Relaxed structures from a DFT study of the reaction O-H* + O-Zr(NMe2)3* → (O)2Zr(NMe2)2* + HNMe2 (later ligand exchange; following O-H* + Zr(NMe2)4 → O-Zr(NMe2)3* + HNMe2; the grafted Zr is bonded to one O of the surface) on amorphous SiO2 with 4.1 OH per nm²

They can include metastable forms and reference structures, such as a clean host or a free molecule. Learned potentials proposed many of the starting structures, and made any amorphous part.

A slab (C4H22N2O60Si29Zr), relaxed in r2SCAN+rVV10 with the first 34 atoms held:
118
Lattice="12.0481 0 0 -0.1842 12.0409 0 0 0 27.5" pbc="T T F"
H 6.495 8.504 6
H 1.397 2.37 6.221
H 5.891 4.253 6.189
H 11.44 11.547 6.236
O 0.269 11.59 6.618
O 0.771 2.226 6.933
O 8.161 3.645 7.092
H 10.634 4.226 7.212
Si 6.606 3.958 7.436
Si 6.571 8.685 7.449
Si 0.771 0.764 7.654
O 7.192 10.182 7.744
H 2.94 4.14 7.884
Si 9.444 3.98 8.027
O 5.941 2.668 8.148
O 7.549 7.546 8.092
O 5.076 8.57 8.086
O 2.237 0.405 8.21
O 6.488 5.182 8.481
O 9.145 0.083 8.704
O 11.695 0.874 8.784
O 9.067 5.368 8.81
O 3.884 10.753 8.875
O 9.703 2.679 8.951
Si 7.654 6.183 8.968
Si 7.948 10.878 9
Si 3.326 0.06 9.346
Si 10.2 1.178 9.301
Si 4.285 9.267 9.312
O 8.806 9.659 9.647
O 2.968 8.441 9.835
O 6.863 11.426 10.101
O 5.329 9.28 10.562
O 2.308 11.819 10.685
Si 3.025 4.294 9.319
O 3.046 5.891 9.422
O 4.468 1.164 9.658
Si 5.361 2.513 9.665
O 4.387 3.747 9.989
O 1.816 3.582 10.133
O 7.322 6.413 10.537
Si 2.859 7.007 10.542
O 6.513 2.616 10.807
O 10.342 1.105 10.901
O 1.399 6.744 11.198
Si 9.171 9.487 11.236
O 11.722 3.298 11.493
Si 1.291 3.301 11.639
O 4.13 7.017 11.563
O 10.626 10.039 11.617
O 9.011 3.21 11.718
O 8.989 7.966 11.715
Si 7.083 11.503 11.709
Si 10.427 2.41 11.864
Si 4.956 8.389 11.905
O 7.951 0.871 12.046
Si 7.597 2.446 11.999
Si 7.653 7.077 11.967
Si 1.991 0.26 12.14
O 8.13 10.357 12.113
O 1.915 1.898 12.208
O 0.324 11.759 12.392
O 6.397 7.98 12.491
O 1.701 4.557 12.614
Si 1.161 6.106 12.672
O 5.828 11.351 12.721
O 3.969 9.239 12.852
Si 11.386 10.61 12.926
O 7.944 6.048 13.174
O 11.695 6.112 13.242
O 2.734 11.584 13.27
O 10.672 1.935 13.373
O 7.124 2.794 13.508
O 0.117 9.322 13.522
O 1.939 7.183 13.619
Si 3.341 10.235 13.96
O 10.428 11.363 14.027
Si 1.127 8.385 14.39
Si 5.909 11.309 14.373
Si 10.313 0.862 14.537
H 3.31 2.387 14.573
Si 8.266 6.46 14.728
H 8.005 10.579 14.672
O 8.726 1.005 14.831
Si 11.225 6.396 14.799
O 9.766 7.086 14.765
O 6.187 0.768 14.931
Si 7.348 1.89 14.868
O 2.266 9.428 14.88
O 7.1 10.318 14.878
O 4.537 10.686 14.935
H 7.083 8.372 15.103
H 3.033 4.83 15.18
H 2.274 1.203 15.392
O 7.175 7.443 15.365
O 0.201 7.532 15.427
C 2.81 2.146 15.52
O 11.184 4.993 15.593
O 8.324 5.114 15.653
O 11.187 1.368 15.782
N 1.893 3.2 15.907
H 9.249 4.91 15.874
H 7.484 3.742 16.059
C 2.558 4.48 16.105
O 7.237 2.801 16.176
Zr 11.964 3.184 16.241
H 3.588 1.998 16.278
H 1.846 5.25 16.427
H 3.335 4.405 16.876
H 9.742 3.002 17.724
N 11.771 3.331 18.232
C 10.374 3.202 18.604
H 1.632 3.665 19.009
H 9.988 4.115 19.076
H 10.21 2.359 19.289
C 0.602 3.562 19.353
H 0.327 4.477 19.895
H 0.564 2.73 20.068

A slab (C4H22N2O60Si29Zr), relaxed in r2SCAN+rVV10 with the first 34 atoms held:
118
Lattice="12.0481 0 0 -0.1842 12.0409 0 0 0 27.5" pbc="T T F"
H 6.495 8.504 6
H 1.397 2.37 6.221
H 5.891 4.253 6.189
H 11.44 11.547 6.236
O 0.269 11.59 6.618
O 0.771 2.226 6.933
O 8.161 3.645 7.092
H 10.634 4.226 7.212
Si 6.606 3.958 7.436
Si 6.571 8.685 7.449
Si 0.771 0.764 7.654
O 7.192 10.182 7.744
H 2.94 4.14 7.884
Si 9.444 3.98 8.027
O 5.941 2.668 8.148
O 7.549 7.546 8.092
O 5.076 8.57 8.086
O 2.237 0.405 8.21
O 6.488 5.182 8.481
O 9.145 0.083 8.704
O 11.695 0.874 8.784
O 9.067 5.368 8.81
O 3.884 10.753 8.875
O 9.703 2.679 8.951
Si 7.654 6.183 8.968
Si 7.948 10.878 9
Si 3.326 0.06 9.346
Si 10.2 1.178 9.301
Si 4.285 9.267 9.312
O 8.806 9.659 9.647
O 2.968 8.441 9.835
O 6.863 11.426 10.101
O 5.329 9.28 10.562
O 2.308 11.819 10.685
Si 3.024 4.294 9.32
O 3.045 5.892 9.422
O 4.468 1.164 9.657
Si 5.361 2.514 9.665
O 4.386 3.748 9.989
O 1.815 3.582 10.132
O 7.323 6.412 10.538
Si 2.859 7.007 10.542
O 6.513 2.617 10.806
O 10.341 1.104 10.902
O 1.399 6.745 11.2
Si 9.172 9.487 11.236
O 11.722 3.296 11.494
Si 1.291 3.3 11.64
O 4.131 7.016 11.562
O 10.627 10.039 11.616
O 9.011 3.21 11.717
O 8.99 7.966 11.715
Si 7.083 11.503 11.709
Si 10.427 2.409 11.865
Si 4.957 8.388 11.904
O 7.95 0.872 12.045
Si 7.597 2.446 11.999
Si 7.654 7.077 11.967
Si 1.992 0.259 12.141
O 8.131 10.358 12.113
O 1.917 1.898 12.208
O 0.324 11.76 12.392
O 6.397 7.98 12.491
O 1.701 4.557 12.614
Si 1.162 6.106 12.673
O 5.827 11.35 12.721
O 3.969 9.238 12.852
Si 11.387 10.61 12.926
O 7.945 6.05 13.176
O 11.696 6.112 13.245
O 2.734 11.583 13.269
O 10.67 1.933 13.374
O 7.124 2.795 13.508
O 0.118 9.321 13.521
O 1.94 7.183 13.62
Si 3.342 10.235 13.96
O 10.427 11.361 14.026
Si 1.128 8.385 14.391
Si 5.908 11.31 14.373
Si 10.31 0.86 14.538
H 3.271 2.239 14.59
Si 8.266 6.466 14.73
H 8.006 10.591 14.686
O 8.722 0.999 14.828
Si 11.227 6.396 14.802
O 9.768 7.086 14.768
O 6.183 0.77 14.929
Si 7.347 1.89 14.867
O 2.266 9.429 14.881
O 7.1 10.322 14.879
O 4.537 10.685 14.934
H 3.097 4.712 15.077
H 7.089 8.383 15.1
O 0.202 7.534 15.428
O 7.178 7.454 15.363
H 2.191 1.139 15.468
C 2.766 2.064 15.549
O 11.189 4.994 15.598
O 8.317 5.122 15.66
O 11.182 1.364 15.784
N 1.895 3.173 15.888
H 9.24 4.915 15.885
C 2.611 4.432 16.02
H 7.478 3.743 16.057
O 7.241 2.801 16.175
Zr 11.967 3.181 16.233
H 3.542 1.92 16.31
H 1.929 5.244 16.299
H 3.385 4.368 16.794
H 9.755 3.069 17.758
N 11.806 3.316 18.229
C 10.412 3.227 18.627
H 1.692 3.551 18.975
H 10.069 4.142 19.127
H 10.235 2.376 19.298
C 0.666 3.486 19.337
H 0.441 4.4 19.904
H 0.604 2.64 20.036

A slab (C4H22N2O60Si29Zr), relaxed in r2SCAN+rVV10 with the first 34 atoms held:
118
Lattice="12.0481 0 0 -0.1842 12.0409 0 0 0 27.5" pbc="T T F"
H 6.495 8.504 6
H 1.397 2.37 6.221
H 5.891 4.253 6.189
H 11.44 11.547 6.236
O 0.269 11.59 6.618
O 0.771 2.226 6.933
O 8.161 3.645 7.092
H 10.634 4.226 7.212
Si 6.606 3.958 7.436
Si 6.571 8.685 7.449
Si 0.771 0.764 7.654
O 7.192 10.182 7.744
H 2.94 4.14 7.884
Si 9.444 3.98 8.027
O 5.941 2.668 8.148
O 7.549 7.546 8.092
O 5.076 8.57 8.086
O 2.237 0.405 8.21
O 6.488 5.182 8.481
O 9.145 0.083 8.704
O 11.695 0.874 8.784
O 9.067 5.368 8.81
O 3.884 10.753 8.875
O 9.703 2.679 8.951
Si 7.654 6.183 8.968
Si 7.948 10.878 9
Si 3.326 0.06 9.346
Si 10.2 1.178 9.301
Si 4.285 9.267 9.312
O 8.806 9.659 9.647
O 2.968 8.441 9.835
O 6.863 11.426 10.101
O 5.329 9.28 10.562
O 2.308 11.819 10.685
Si 3.017 4.311 9.321
O 3.052 5.906 9.434
Si 5.345 2.516 9.649
O 4.465 1.163 9.653
O 4.373 3.746 9.988
O 1.798 3.631 10.141
O 7.346 6.437 10.532
Si 2.859 7.018 10.558
O 6.523 2.616 10.754
O 10.327 1.112 10.899
O 1.4 6.775 11.219
Si 9.151 9.5 11.244
O 11.714 3.31 11.486
Si 1.281 3.34 11.648
O 4.129 7.028 11.58
O 10.584 10.119 11.602
O 9.001 3.225 11.687
Si 7.063 11.524 11.706
Si 10.416 2.427 11.848
O 9.005 7.983 11.759
Si 4.992 8.378 11.92
Si 7.586 2.468 11.953
Si 7.711 7.025 11.989
Si 1.985 0.303 12.127
O 7.936 0.892 12.055
O 8.085 10.352 12.122
O 1.945 1.944 12.192
O 0.286 11.875 12.366
O 6.415 7.879 12.531
O 1.649 4.598 12.637
Si 1.126 6.153 12.695
O 5.798 11.387 12.701
O 4.03 9.245 12.887
Si 11.358 10.716 12.891
O 8.086 5.872 13.051
O 2.716 11.597 13.242
O 10.644 1.941 13.348
O 11.653 6.208 13.253
O 7.029 2.875 13.417
O 0.158 9.454 13.433
O 1.884 7.239 13.656
Si 3.355 10.273 13.949
O 10.369 11.422 14.009
H 7.897 10.384 14.346
Si 1.095 8.501 14.356
Si 5.888 11.378 14.357
Si 10.203 0.912 14.51
Si 8.629 5.564 14.566
O 8.624 1.145 14.825
Si 7.236 2.001 14.788
O 6.099 0.861 14.868
O 9.323 4.169 14.925
Si 11.303 6.459 14.857
O 9.706 6.747 14.938
O 2.268 9.487 14.871
O 7.104 10.458 14.886
O 4.521 10.757 14.94
H 6.628 6.304 15.315
O 0.069 7.786 15.389
O 7.304 5.663 15.552
O 11.759 5.176 15.696
O 10.996 1.47 15.794
H 6.925 3.925 15.855
O 6.978 2.971 16.064
Zr 10.889 3.442 16.229
H 8.343 3.368 17.209
H 9.048 5.611 17.596
N 0.199 3.358 17.776
N 9.195 3.512 17.767
H 0.665 5.402 17.889
H 0.063 1.261 17.968
H 9.282 1.48 18.303
H 1.663 1.937 18.306
H 1.989 4.316 18.337
C 0.583 2.107 18.415
C 0.902 4.467 18.393
C 9.145 4.855 18.375
C 9.232 2.453 18.79
H 10.065 5.026 18.935
H 8.292 4.945 19.052
H 8.337 2.494 19.417
H 10.116 2.585 19.41
H 0.37 2.121 19.495
H 0.649 4.561 19.46
